Relaxed structures: P41212 Ti5Si4(001) on I41md NbP(001)

1 cell of Ti5Si4(001) on 4 of NbP(001), with [100] along [010]; the film is strained by −0.1% and −0.1% in the plane and +0.2% along its normal. The learned potential PET-MAD placed the film on the substrate, for up to three pairs of terminations. DFT then relaxed up to 6 Å on each side of the interface, with the rest of the substrate held and the rest of the film rigid, and the same atoms of each slab alone.

The interface (20 Nb, 20 P, 16 Si and 20 Ti atoms), relaxed in r2SCAN+rVV10:
76
Lattice="6.6686 0 0 0 6.6686 0 0 0 38.4" pbc="T T F"
P 1.668 1.659 6.672
P 5.002 1.659 6.672
P 1.668 4.993 6.672
P 5.002 4.993 6.672
Nb 0.003 3.326 7.554
Nb 3.338 3.326 7.554
Nb 0.003 6.66 7.554
Nb 3.338 6.66 7.554
P 0.002 1.66 9.491
P 3.336 1.66 9.491
P 0.002 4.994 9.491
P 3.336 4.994 9.491
Nb 1.668 3.328 10.457
Nb 5.003 3.328 10.457
Nb 1.668 6.662 10.457
Nb 5.003 6.662 10.457
P 0 0 12.347
P 3.334 0 12.347
P 0 3.334 12.347
P 3.334 3.334 12.347
Nb 1.667 1.667 13.29
Nb 5.002 1.667 13.29
Nb 1.667 5.002 13.29
Nb 5.002 5.002 13.29
P 1.661 3.341 15.183
P 4.995 3.342 15.188
P 1.658 6.662 15.198
P 4.995 6.659 15.202
Nb 3.324 1.682 16.136
Nb 6.661 1.689 16.132
Nb 3.338 4.983 16.158
Nb 6.652 4.982 16.155
P 4.956 1.732 18.05
P 1.694 1.758 18.023
P 1.695 4.927 18.073
P 4.962 4.944 18.157
Nb 0.005 0.015 18.75
Nb 3.305 6.656 18.825
Nb 6.649 3.333 18.953
Nb 3.35 3.31 19.335
Ti 1.341 1.364 20.484
Ti 5.533 5.526 20.807
Si 3.784 1.036 21.053
Si 0.99 3.789 21.284
Ti 5.726 2.343 21.747
Ti 2.401 5.724 21.724
Si 0.322 0.285 22.547
Si 4.255 4.261 22.506
Ti 2.346 2.306 22.964
Ti 4.512 0.115 23.348
Ti 6.651 4.619 23.759
Si 4.715 2.598 24.128
Si 2.006 6.585 24.239
Ti 0.02 1.289 24.903
Ti 3.39 4.645 24.854
Si 1.391 3.248 25.441
Si 5.374 5.935 25.62
Ti 3.392 1.265 26
Ti 5.544 3.432 26.395
Ti 1.076 5.609 26.782
Si 3.051 3.63 27.145
Si 5.756 0.913 27.337
Ti 1.013 2.318 27.865
Ti 4.342 5.607 27.914
Si 2.403 0.32 28.517
Si 6.417 4.312 28.649
Ti 4.356 2.344 28.976
Ti 2.225 4.475 29.414
Ti 0.057 6.655 29.932
Si 1.964 1.945 30.207
Si 4.757 4.731 30.271
Ti 3.342 6.641 30.929
Ti 0.077 3.339 30.991
Si 5.191 1.498 31.447
Ti 3.376 3.3 31.74
Si 1.554 5.158 31.836

The strained slab of P41212 Ti5Si4(001) alone (16 Si and 20 Ti atoms), relaxed in r2SCAN+rVV10:
36
Lattice="6.6686 0 0 0 6.6686 0 0 0 25.6" pbc="T T F"
Ti 1.245 1.247 7.084
Si 3.711 0.776 7.518
Ti 5.738 5.691 7.686
Si 0.815 3.718 7.825
Ti 5.6 2.183 8.41
Ti 2.294 5.578 8.523
Si 4.296 4.244 9.142
Si 0.383 0.371 9.271
Ti 2.306 2.259 9.489
Ti 4.501 0.087 9.995
Ti 6.652 4.638 10.432
Si 4.675 2.575 10.774
Si 1.993 6.589 10.951
Ti 3.376 4.634 11.498
Ti 6.663 1.304 11.587
Si 1.383 3.25 12.105
Si 5.35 5.942 12.282
Ti 3.377 1.268 12.664
Ti 5.529 3.435 13.059
Ti 1.06 5.612 13.446
Si 3.036 3.633 13.809
Si 5.741 0.916 14.001
Ti 0.998 2.321 14.529
Ti 4.327 5.61 14.578
Si 2.388 0.323 15.181
Si 6.402 4.315 15.313
Ti 4.34 2.347 15.64
Ti 2.21 4.478 16.078
Ti 0.042 6.658 16.596
Si 1.949 1.948 16.871
Si 4.742 4.734 16.935
Ti 3.327 6.644 17.593
Ti 0.062 3.342 17.655
Si 5.176 1.501 18.111
Ti 3.361 3.303 18.404
Si 1.539 5.161 18.5

The strained slab of P41212 Ti5Si4(001) alone (16 Si and 20 Ti atoms), relaxed in r2SCAN+rVV10:
36
Lattice="6.6686 0 0 0 6.6686 0 0 0 25.6" pbc="T T F"
Si 6.364 6.352 7.014
Ti 1.514 1.541 7.161
Si 3.332 3.342 7.461
Ti 4.931 1.518 7.909
Ti 1.489 4.898 7.973
Si 2.931 0.129 8.632
Si 0.129 2.924 8.726
Ti 4.906 4.866 8.961
Ti 0.405 0.381 9.496
Ti 2.5 2.488 9.973
Si 4.582 0.537 10.261
Si 0.564 4.529 10.404
Ti 2.515 5.902 11.003
Ti 5.855 2.523 11.063
Si 3.916 3.921 11.581
Si 1.208 1.202 11.788
Ti 5.892 5.895 12.133
Ti 3.725 1.387 12.551
Ti 1.548 3.583 12.936
Si 3.528 5.565 13.315
Si 6.244 1.596 13.491
Ti 4.84 3.524 14
Ti 1.556 0.194 14.089
Si 0.163 4.927 14.642
Si 2.854 2.259 14.812
Ti 4.823 0.229 15.163
Ti 2.666 4.739 15.594
Ti 0.491 2.582 16.06
Si 5.204 4.478 16.314
Si 2.471 0.578 16.448
Ti 0.469 5.911 17.07
Ti 3.785 2.632 17.164
Si 5.666 1.132 17.724
Ti 3.924 5.824 17.926
Si 1.876 4.056 18.038
Ti 6.07 3.608 18.5

The interface (20 Nb, 20 P, 16 Si and 20 Ti atoms), relaxed in r2SCAN+rVV10:
76
Lattice="6.6686 0 0 0 6.6686 0 0 0 38.4" pbc="T T F"
P 1.668 1.659 6.664
P 5.002 1.659 6.664
P 1.668 4.993 6.664
P 5.002 4.993 6.664
Nb 0.003 3.326 7.547
Nb 3.338 3.326 7.547
Nb 0.003 6.66 7.547
Nb 3.338 6.66 7.547
P 0.002 1.66 9.484
P 3.336 1.66 9.484
P 0.002 4.994 9.484
P 3.336 4.994 9.484
Nb 1.668 3.328 10.449
Nb 5.003 3.328 10.449
Nb 1.668 6.662 10.449
Nb 5.003 6.662 10.449
P 0 0 12.34
P 3.334 0 12.34
P 0 3.334 12.34
P 3.334 3.334 12.34
Nb 1.667 1.667 13.283
Nb 5.002 1.667 13.283
Nb 1.667 5.002 13.283
Nb 5.002 5.002 13.283
P 1.669 3.341 15.185
P 5.001 3.349 15.19
P 1.666 6.665 15.175
P 5.003 6.655 15.187
Nb 3.352 1.655 16.115
Nb 6.65 1.657 16.124
Nb 0 5.014 16.165
Nb 3.335 5.011 16.158
P 1.694 1.538 17.901
P 4.953 1.63 18.083
P 5.058 5.023 18.131
P 1.617 5.076 18.079
Nb 0.052 3.237 18.795
Nb 3.287 3.399 18.854
Nb 6.663 0.079 19.098
Nb 3.332 6.619 19.057
Si 1.73 1.797 20.199
Ti 4.176 1.998 20.846
Ti 5.933 4.392 20.841
Si 3.547 4.629 21.339
Ti 1.665 6.422 21.573
Si 6.495 1.767 21.652
Ti 5.024 6.495 22.324
Ti 1.733 3.188 22.352
Si 3.107 1.196 23.134
Si 0.297 5.064 23.11
Ti 5.042 3.149 23.471
Ti 2.849 5.314 23.884
Ti 0.709 0.813 24.293
Si 5.313 5.504 24.7
Si 2.675 2.824 24.82
Ti 0.726 4.19 25.426
Ti 4.049 0.832 25.466
Si 5.999 2.202 26.016
Si 2.012 6.178 26.188
Ti 4.033 4.194 26.565
Ti 6.201 6.356 26.95
Ti 1.702 1.868 27.35
Si 6.411 3.849 27.715
Si 3.674 6.575 27.874
Ti 5.086 1.832 28.449
Ti 1.694 5.157 28.511
Si 3.083 3.208 29.094
Si 0.402 0.544 29.234
Ti 5.092 5.176 29.472
Ti 0.606 3.005 30.028
Ti 2.797 0.841 30.3
Si 4.747 2.901 30.834
Si 0.673 5.513 30.919
Ti 2.696 4.21 31.435
Ti 6.05 0.932 31.509
Si 4.261 6.012 31.816

The strained slab of P41212 Ti5Si4(001) alone (16 Si and 20 Ti atoms), relaxed in r2SCAN+rVV10:
36
Lattice="6.6686 0 0 0 6.6686 0 0 0 25.6" pbc="T T F"
Si 1.233 2.261 6.939
Ti 6.108 4.058 7.643
Ti 3.867 2.001 7.689
Si 3.672 4.456 8.319
Ti 1.722 6.657 8.389
Si 6.347 1.689 8.627
Ti 4.943 6.429 9.213
Ti 1.692 3.145 9.325
Si 0.313 5.108 9.847
Si 3.12 1.205 10.015
Ti 5.048 3.133 10.363
Ti 2.837 5.331 10.73
Ti 0.691 0.821 11.157
Si 5.33 5.496 11.543
Si 2.676 2.82 11.724
Ti 4.058 0.819 12.328
Ti 0.719 4.198 12.252
Si 6 2.208 12.873
Si 2.012 6.184 13.046
Ti 4.034 4.2 13.422
Ti 6.201 6.362 13.807
Ti 1.703 1.874 14.207
Si 6.411 3.854 14.573
Si 3.674 6.581 14.731
Ti 5.086 1.838 15.306
Ti 1.694 5.163 15.368
Si 3.083 3.214 15.951
Si 0.403 0.549 16.091
Ti 5.092 5.181 16.33
Ti 0.606 3.011 16.885
Ti 2.797 0.846 17.158
Si 4.748 2.906 17.691
Si 0.673 5.519 17.776
Ti 2.696 4.216 18.293
Ti 6.051 0.938 18.366
Si 4.262 6.018 18.673
